Relaxed structures: P6/mmm NdGa2(10-11) on F-43m NbFeSb(110)

2 cells of NdGa2(10-11) on 2 of NbFeSb(110), with [1-210] along [1-10]; the film is strained by +4.7% and −1.2% in the plane and −0.9% along its normal. The learned potential PET-MAD placed the film on the substrate, for up to three pairs of terminations. DFT then relaxed up to 6 Å on each side of the interface, with the rest of the substrate held and the rest of the film rigid, and the same atoms of each slab alone.

The interface (22 Fe, 20 Ga, 22 Nb, 10 Nd and 22 Sb atoms), relaxed in r2SCAN+rVV10:
96
Lattice="4.1792 0 0 0 11.8205 0 0 0 50.4" pbc="T T F"
Sb 4.176 3.039 7.582
Sb 4.176 8.949 7.582
Nb 4.178 0.054 7.874
Fe 2.092 1.48 7.935
Nb 4.178 5.965 7.874
Fe 2.092 7.39 7.935
Nb 2.09 2.962 9.776
Fe 0 4.489 9.842
Nb 2.09 8.872 9.776
Fe 0 10.399 9.842
Sb 2.09 0.003 9.912
Sb 2.09 5.913 9.912
Sb 4.178 2.97 11.913
Sb 4.178 8.88 11.913
Nb 0.001 0.015 11.971
Fe 2.089 1.488 11.98
Nb 0.001 5.925 11.971
Fe 2.089 7.399 11.98
Sb 2.09 0 14.035
Nb 2.09 2.955 14.035
Fe 0 4.433 14.035
Sb 2.09 5.91 14.035
Nb 2.09 8.865 14.035
Fe 0 10.343 14.035
Nb 0 0 16.124
Fe 2.09 1.478 16.124
Sb 0 2.955 16.124
Nb 0 5.91 16.124
Fe 2.09 7.388 16.124
Sb 0 8.865 16.124
Sb 2.09 0 18.214
Nb 2.09 2.955 18.214
Fe 0 4.433 18.214
Sb 2.09 5.91 18.214
Nb 2.09 8.865 18.214
Fe 0 10.343 18.214
Nb 0 0 20.304
Fe 2.09 1.478 20.304
Sb 0 2.955 20.304
Nb 0 5.91 20.304
Fe 2.09 7.388 20.304
Sb 0 8.865 20.304
Sb 2.09 0 22.393
Nb 2.09 2.955 22.393
Fe 0 4.433 22.393
Sb 2.09 5.91 22.393
Nb 2.09 8.865 22.393
Fe 0 10.343 22.393
Sb 0 2.947 24.449
Fe 2.09 1.459 24.487
Nb 0 5.927 24.471
Fe 2.09 7.411 24.493
Sb 0 8.879 24.508
Nb 0 11.812 24.501
Nb 2.09 2.961 26.512
Fe 0 4.46 26.48
Sb 2.09 5.899 26.561
Nb 2.09 8.852 26.624
Fe 0 10.342 26.639
Sb 2.09 11.814 26.608
Sb 0 3.062 28.501
Nb 0 0.145 28.704
Fe 2.09 1.497 28.663
Fe 2.09 7.284 28.664
Sb 0.001 8.89 28.744
Nb 0.001 5.953 28.753
Ga 2.091 5.38 30.489
Ga 2.09 0.26 30.837
Ga 0.001 10.649 31.051
Nd 2.091 8.482 31.313
Nd 0.001 2.665 31.409
Ga 0.001 5.76 31.791
Ga 2.091 1.475 33.426
Ga 0.002 7.444 33.581
Nd 2.092 4.942 33.987
Nd 0.002 10.907 34.03
Ga 0.002 2.345 34.479
Ga 2.091 8.335 34.46
Ga 0.002 3.936 36.361
Ga 2.091 9.846 36.361
Nd 2.091 1.453 36.778
Nd 0.001 7.363 36.778
Ga 2.091 4.889 37.197
Ga 0.001 10.799 37.197
Ga 4.179 0.403 39.24
Ga 2.089 6.313 39.24
Nd 0.009 3.851 39.547
Nd 2.098 9.761 39.547
Ga 2.089 1.391 40.098
Ga 4.179 7.301 40.098
Ga 2.096 3.01 42.075
Ga 0.006 8.921 42.075
Nd 0.005 0.524 42.428
Nd 2.095 6.434 42.428
Ga 0.006 4.16 42.685
Ga 2.095 10.07 42.685

The strained slab of P6/mmm NdGa2(10-11) alone (20 Ga and 10 Nd atoms), relaxed in r2SCAN+rVV10:
30
Lattice="4.1792 0 0 0 11.8205 0 0 0 25.6" pbc="T T F"
Ga 2.095 4.64 6.928
Ga 0.006 10.55 6.927
Nd 0.006 2.415 7.275
Nd 2.096 8.324 7.274
Ga 0.006 5.726 7.68
Ga 2.095 11.635 7.681
Ga 2.096 1.559 9.502
Ga 0.007 7.471 9.501
Nd 2.096 4.964 10.065
Nd 0.006 10.875 10.065
Ga 0.007 2.357 10.493
Ga 2.096 8.265 10.495
Ga 0.007 3.946 12.375
Ga 2.096 9.856 12.375
Nd 2.096 1.463 12.792
Nd 0.006 7.373 12.792
Ga 2.096 4.899 13.211
Ga 0.006 10.809 13.211
Ga 0.005 0.413 15.254
Ga 2.094 6.323 15.254
Nd 0.014 3.861 15.561
Nd 2.103 9.771 15.561
Ga 2.094 1.401 16.112
Ga 0.005 7.312 16.112
Ga 2.101 3.02 18.089
Ga 0.011 8.931 18.089
Nd 0.011 0.534 18.442
Nd 2.1 6.444 18.442
Ga 0.011 4.17 18.699
Ga 2.101 10.081 18.699
